Relaxed crystal structures

Ag32N (Pm-3m), no spin, relaxed in r2SCAN:
{"group": "Pm-3m", "cell": {"a": 8.263}, "sites": [["N", "1a", 0, 0, 0], ["Ag", "6e", 0.2677, 0, 0], ["Ag", "8g", 0.2517, 0.2517, 0.2517], ["Ag", "12h", 0.2535, 0.5, 0], ["Ag", "6f", 0.2512, 0.5, 0.5]]}
